Relaxed structures from a DFT study of EtSH adsorbed on fluorinated monoclinic HfO2(001), with 7.6 bridging F per nm²

They can include metastable forms and reference structures, such as a clean host or a free molecule. Learned potentials proposed many of the starting structures, and made any amorphous part.

A slab (C2F16H6Hf32O56S), relaxed in r2SCAN+rVV10 with the first 28 atoms held:
113
Lattice="10.179 0 0 0 10.3684 0 0 0 31" pbc="T T F"
F 4.031 1.17 5
F 9.121 1.17 5
F 4.032 6.354 5
F 9.121 6.354 5
O 4.256 3.743 5.235
O 9.346 3.743 5.235
O 4.256 8.927 5.235
O 9.346 8.927 5.235
F 1.398 0.967 5.609
F 6.487 0.967 5.609
F 1.398 6.151 5.609
F 6.488 6.151 5.609
Hf 3.034 4.912 6.149
Hf 8.123 4.912 6.149
Hf 3.034 10.096 6.149
Hf 8.123 10.096 6.149
Hf 0.001 2.387 6.374
Hf 5.09 2.387 6.374
Hf 0.001 7.572 6.374
Hf 5.09 7.572 6.374
O 1.676 3.53 6.748
O 6.765 3.53 6.748
O 1.676 8.714 6.748
O 6.765 8.714 6.748
O 3.606 1.24 7.465
O 8.695 1.24 7.466
O 3.606 6.424 7.466
O 8.695 6.424 7.465
O 4.037 3.888 7.769
O 9.127 3.889 7.768
O 4.035 9.074 7.775
O 9.129 9.073 7.77
O 0.855 1.596 8.264
O 5.94 1.598 8.265
O 0.852 6.783 8.261
O 5.943 6.781 8.261
Hf 2.462 2.774 8.666
Hf 7.55 2.772 8.662
Hf 2.455 7.962 8.67
Hf 7.55 7.958 8.663
Hf 4.706 0.227 9.116
Hf 9.807 0.222 9.118
Hf 4.705 5.412 9.11
Hf 9.795 5.411 9.109
O 1.268 4.217 9.447
O 6.355 4.213 9.449
O 6.363 9.408 9.442
O 1.276 9.402 9.466
O 3.138 1.324 10.063
O 8.232 1.324 10.057
O 3.138 6.513 10.054
O 8.228 6.508 10.052
O 3.614 3.842 10.344
O 8.7 3.847 10.339
O 8.71 9.028 10.343
O 3.62 9.037 10.361
O 0.401 6.143 10.943
O 5.48 6.134 10.945
O 0.397 0.949 10.962
O 5.482 0.947 10.96
Hf 2.052 4.946 11.281
Hf 7.133 4.944 11.28
Hf 2.069 10.141 11.321
Hf 7.139 10.123 11.281
Hf 4.28 2.388 11.746
Hf 9.374 2.398 11.726
Hf 4.293 7.59 11.738
Hf 9.397 7.587 11.73
O 0.803 3.577 12.116
O 5.902 3.564 12.132
O 0.836 8.749 12.135
O 5.94 8.713 12.097
O 7.78 1.282 12.643
O 2.709 6.477 12.636
O 7.818 6.461 12.63
O 2.701 1.306 12.662
O 3.148 3.942 12.917
O 8.241 3.93 12.92
O 8.261 9.118 12.922
O 3.18 9.137 12.973
O 10.122 1.672 13.648
O 5.091 6.799 13.633
O 5.047 1.669 13.679
O 10.164 6.84 13.658
Hf 1.643 2.778 13.998
Hf 6.746 2.777 13.999
Hf 6.772 7.928 13.99
Hf 1.676 7.969 14.02
Hf 8.816 5.444 14.25
Hf 3.714 5.452 14.243
Hf 8.798 0.263 14.252
Hf 3.712 0.294 14.402
F 5.364 9.29 14.687
F 0.276 4.223 14.781
F 5.367 4.216 14.778
F 0.256 9.406 14.76
O 2.356 1.426 15.198
O 7.568 1.428 15.195
O 2.505 6.614 15.18
O 7.599 6.604 15.183
F 2.737 3.988 15.384
F 7.815 3.984 15.387
F 2.671 9.164 15.438
F 7.794 9.184 15.389
H 6.127 0.754 16.416
H 4.393 2.921 16.577
S 4.865 0.584 16.884
C 4.583 2.299 17.447
H 6.658 2.856 17.691
H 3.653 2.249 18.014
C 5.74 2.814 18.28
H 5.519 3.825 18.627
H 5.918 2.182 19.151

A slab (C2F16H6Hf32O56S), relaxed in r2SCAN+rVV10 with the first 28 atoms held:
113
Lattice="10.179 0 0 0 10.3684 0 0 0 31" pbc="T T F"
F 4.031 1.17 5
F 9.121 1.17 5
F 4.032 6.354 5
F 9.121 6.354 5
O 4.256 3.743 5.235
O 9.346 3.743 5.235
O 4.256 8.927 5.235
O 9.346 8.927 5.235
F 1.398 0.967 5.609
F 6.487 0.967 5.609
F 1.398 6.151 5.609
F 6.488 6.151 5.609
Hf 3.034 4.912 6.149
Hf 8.123 4.912 6.149
Hf 3.034 10.096 6.149
Hf 8.123 10.096 6.149
Hf 0.001 2.387 6.374
Hf 5.09 2.387 6.374
Hf 0.001 7.572 6.374
Hf 5.09 7.572 6.374
O 1.676 3.53 6.748
O 6.765 3.53 6.748
O 1.676 8.714 6.748
O 6.765 8.714 6.748
O 3.606 1.24 7.465
O 8.695 1.24 7.466
O 3.606 6.424 7.466
O 8.695 6.424 7.465
O 4.04 3.889 7.77
O 9.124 3.89 7.775
O 4.038 9.073 7.768
O 9.126 9.072 7.769
O 0.854 1.597 8.261
O 5.942 1.599 8.261
O 0.85 6.783 8.266
O 5.944 6.781 8.265
Hf 2.461 2.774 8.663
Hf 7.545 2.779 8.67
Hf 2.461 7.956 8.662
Hf 7.551 7.958 8.666
Hf 4.706 0.227 9.109
Hf 9.794 0.227 9.11
Hf 4.718 5.407 9.118
Hf 9.795 5.411 9.116
O 1.273 4.224 9.442
O 1.266 9.398 9.449
O 6.358 9.402 9.447
O 6.366 4.218 9.466
O 3.139 1.324 10.052
O 8.228 1.328 10.054
O 3.143 6.508 10.057
O 8.227 6.508 10.063
O 3.621 3.844 10.343
O 3.611 9.031 10.339
O 8.704 9.026 10.344
O 8.709 3.853 10.361
O 0.391 0.95 10.945
O 5.49 0.959 10.943
O 0.393 6.13 10.96
O 5.487 6.133 10.963
Hf 2.05 4.939 11.281
Hf 7.159 4.957 11.321
Hf 2.043 10.128 11.28
Hf 7.142 10.13 11.281
Hf 4.308 2.403 11.73
Hf 9.383 2.406 11.738
Hf 4.285 7.582 11.726
Hf 9.37 7.572 11.747
O 0.85 3.529 12.097
O 5.926 3.564 12.135
O 0.813 8.748 12.132
O 5.892 8.761 12.116
O 2.728 1.278 12.63
O 7.799 1.293 12.636
O 2.691 6.467 12.643
O 7.791 6.49 12.662
O 3.172 3.934 12.922
O 3.152 9.115 12.92
O 8.238 9.127 12.917
O 8.269 3.953 12.973
O 0.001 1.615 13.633
O 5.032 6.857 13.649
O 5.074 1.656 13.659
O 10.136 6.854 13.679
Hf 1.683 2.744 13.99
Hf 6.765 2.784 14.02
Hf 1.657 7.962 13.999
Hf 6.732 7.963 13.998
Hf 3.727 0.26 14.25
Hf 8.804 0.268 14.243
Hf 3.708 5.448 14.252
Hf 8.802 5.478 14.402
F 0.277 4.108 14.686
F 5.347 4.223 14.76
F 0.278 9.401 14.778
F 5.366 9.407 14.781
O 2.51 1.419 15.183
O 7.594 1.429 15.18
O 2.477 6.611 15.195
O 7.445 6.609 15.198
F 2.707 3.999 15.39
F 7.762 3.979 15.438
F 2.726 9.167 15.387
F 7.827 9.171 15.384
H 1.034 5.947 16.422
H 9.487 8.106 16.584
S 9.951 5.768 16.885
C 9.659 7.478 17.453
H 1.55 8.033 17.743
H 8.717 7.425 18
C 0.62 7.986 18.313
H 0.392 8.995 18.665
H 0.781 7.347 19.182

A slab (C2F16H6Hf32O56S), relaxed in r2SCAN+rVV10 with the first 28 atoms held:
113
Lattice="10.179 0 0 0 10.3684 0 0 0 31" pbc="T T F"
F 4.031 1.17 5
F 9.121 1.17 5
F 4.032 6.354 5
F 9.121 6.354 5
O 4.256 3.743 5.235
O 9.346 3.743 5.235
O 4.256 8.927 5.235
O 9.346 8.927 5.235
F 1.398 0.967 5.609
F 6.487 0.967 5.609
F 1.398 6.151 5.609
F 6.488 6.151 5.609
Hf 3.034 4.912 6.149
Hf 8.123 4.912 6.149
Hf 3.034 10.096 6.149
Hf 8.123 10.096 6.149
Hf 0.001 2.387 6.374
Hf 5.09 2.387 6.374
Hf 0.001 7.572 6.374
Hf 5.09 7.572 6.374
O 1.676 3.53 6.748
O 6.765 3.53 6.748
O 1.676 8.714 6.748
O 6.765 8.714 6.748
O 3.606 1.24 7.465
O 8.695 1.24 7.466
O 3.606 6.424 7.466
O 8.695 6.424 7.465
O 4.038 3.888 7.769
O 9.127 3.889 7.769
O 4.035 9.073 7.775
O 9.129 9.073 7.771
O 0.854 1.597 8.265
O 5.941 1.597 8.263
O 0.851 6.784 8.263
O 5.943 6.78 8.262
Hf 2.461 2.775 8.666
Hf 7.549 2.773 8.662
Hf 2.455 7.962 8.67
Hf 7.551 7.957 8.664
Hf 4.707 0.227 9.114
Hf 9.806 0.223 9.118
Hf 4.705 5.411 9.112
Hf 9.795 5.411 9.111
O 1.268 4.219 9.448
O 6.362 9.403 9.445
O 6.354 4.213 9.451
O 1.276 9.402 9.465
O 3.139 1.324 10.058
O 8.232 1.325 10.055
O 3.138 6.513 10.057
O 8.229 6.509 10.054
O 3.614 3.845 10.341
O 8.7 3.849 10.34
O 8.712 9.028 10.345
O 3.62 9.036 10.363
O 0.4 6.142 10.948
O 0.396 0.947 10.963
O 5.486 0.947 10.952
O 5.48 6.134 10.951
Hf 2.054 4.948 11.282
Hf 7.133 4.942 11.284
Hf 2.067 10.139 11.318
Hf 7.139 10.123 11.281
Hf 4.288 2.39 11.738
Hf 9.372 2.398 11.725
Hf 4.293 7.589 11.741
Hf 9.399 7.588 11.734
O 0.807 3.573 12.113
O 5.907 3.563 12.133
O 0.841 8.745 12.139
O 5.934 8.719 12.107
O 7.784 1.28 12.638
O 2.71 6.476 12.644
O 7.817 6.463 12.634
O 2.707 1.305 12.651
O 3.152 3.945 12.914
O 8.242 3.929 12.924
O 8.259 9.117 12.922
O 3.18 9.135 12.974
O 10.118 1.681 13.647
O 5.082 6.812 13.649
O 5.048 1.666 13.654
O 10.161 6.846 13.67
Hf 1.643 2.78 13.991
Hf 6.747 2.765 14.015
Hf 6.771 7.93 13.994
Hf 1.683 7.961 14.028
Hf 8.804 0.263 14.248
Hf 3.72 5.439 14.253
Hf 8.812 5.441 14.254
Hf 3.718 0.294 14.372
F 5.396 9.335 14.716
F 0.291 4.233 14.775
F 5.379 4.216 14.773
F 0.291 9.419 14.762
O 2.327 1.391 15.169
O 7.553 1.395 15.187
O 2.501 6.598 15.189
O 7.581 6.59 15.185
F 2.759 3.953 15.384
F 7.839 3.966 15.391
F 7.855 9.148 15.393
F 2.734 9.149 15.452
S 4.725 1.082 16.822
H 6.608 10.099 17.042
H 3.551 0.889 17.447
H 5.154 9.171 17.409
C 5.675 10.108 17.603
C 5.9 10.35 19.082
H 6.425 0.922 19.251
H 6.503 9.54 19.496
H 4.957 0.013 19.631

A slab (C2F16H6Hf32O56S), relaxed in r2SCAN+rVV10 with the first 28 atoms held:
113
Lattice="10.179 0 0 0 10.3684 0 0 0 31" pbc="T T F"
F 4.031 1.17 5
F 9.121 1.17 5
F 4.032 6.354 5
F 9.121 6.354 5
O 4.256 3.743 5.235
O 9.346 3.743 5.235
O 4.256 8.927 5.235
O 9.346 8.927 5.235
F 1.398 0.967 5.609
F 6.487 0.967 5.609
F 1.398 6.151 5.609
F 6.488 6.151 5.609
Hf 3.034 4.912 6.149
Hf 8.123 4.912 6.149
Hf 3.034 10.096 6.149
Hf 8.123 10.096 6.149
Hf 0.001 2.387 6.374
Hf 5.09 2.387 6.374
Hf 0.001 7.572 6.374
Hf 5.09 7.572 6.374
O 1.676 3.53 6.748
O 6.765 3.53 6.748
O 1.676 8.714 6.748
O 6.765 8.714 6.748
O 3.606 1.24 7.465
O 8.695 1.24 7.466
O 3.606 6.424 7.466
O 8.695 6.424 7.465
O 4.037 3.887 7.77
O 9.127 3.889 7.77
O 4.038 9.074 7.771
O 9.123 9.073 7.776
O 0.853 1.594 8.262
O 5.945 1.593 8.264
O 0.856 6.779 8.258
O 5.945 6.779 8.257
Hf 2.458 2.774 8.665
Hf 7.551 2.773 8.666
Hf 2.46 7.957 8.665
Hf 7.546 7.958 8.668
Hf 4.71 0.226 9.116
Hf 9.793 0.229 9.118
Hf 4.709 5.41 9.11
Hf 9.797 5.414 9.112
O 1.267 4.216 9.455
O 6.358 4.212 9.451
O 1.265 9.396 9.455
O 6.354 9.391 9.467
O 3.144 1.327 10.053
O 8.23 1.329 10.06
O 3.142 6.508 10.052
O 8.23 6.514 10.056
O 8.709 3.85 10.345
O 3.615 3.852 10.346
O 3.619 9.03 10.343
O 8.704 9.038 10.366
O 0.405 0.961 10.947
O 0.399 6.15 10.946
O 5.496 6.143 10.938
O 5.484 0.949 10.964
Hf 7.146 4.947 11.286
Hf 2.048 4.953 11.287
Hf 2.053 10.128 11.283
Hf 7.131 10.112 11.314
Hf 4.299 2.412 11.731
Hf 9.381 2.396 11.734
Hf 4.313 7.586 11.731
Hf 9.378 7.589 11.747
O 0.811 3.578 12.136
O 5.912 3.577 12.129
O 0.817 8.764 12.137
O 5.92 8.736 12.157
O 2.708 1.295 12.633
O 7.801 1.27 12.646
O 7.814 6.447 12.647
O 2.726 6.479 12.636
O 3.156 3.943 12.927
O 8.255 3.908 12.923
O 3.168 9.126 12.921
O 8.238 9.094 12.977
O 0.022 6.822 13.633
O 5.087 6.814 13.637
O 10.159 1.65 13.659
O 5.049 1.703 13.663
Hf 1.667 2.774 14.013
Hf 6.758 2.784 14.019
Hf 1.681 7.97 14.011
Hf 6.731 7.934 14.116
Hf 3.71 0.29 14.244
Hf 8.862 5.433 14.227
Hf 8.804 0.262 14.27
Hf 3.718 5.456 14.26
F 5.429 9.546 14.699
F 0.297 4.201 14.796
F 5.379 4.237 14.785
F 0.292 9.399 14.776
O 2.483 1.436 15.187
O 7.586 1.447 15.187
O 2.49 6.617 15.182
O 7.735 6.636 15.195
F 2.742 3.992 15.396
F 7.818 4.02 15.39
F 2.767 9.185 15.386
F 7.844 9.207 15.463
S 5.357 7.66 16.882
H 6.642 5.64 17.023
H 4.175 4.962 17.143
H 6.46 8.395 17.102
C 5.938 6.127 17.697
C 4.752 5.24 18.027
H 5.104 4.312 18.479
H 6.463 6.422 18.604
H 4.067 5.729 18.72
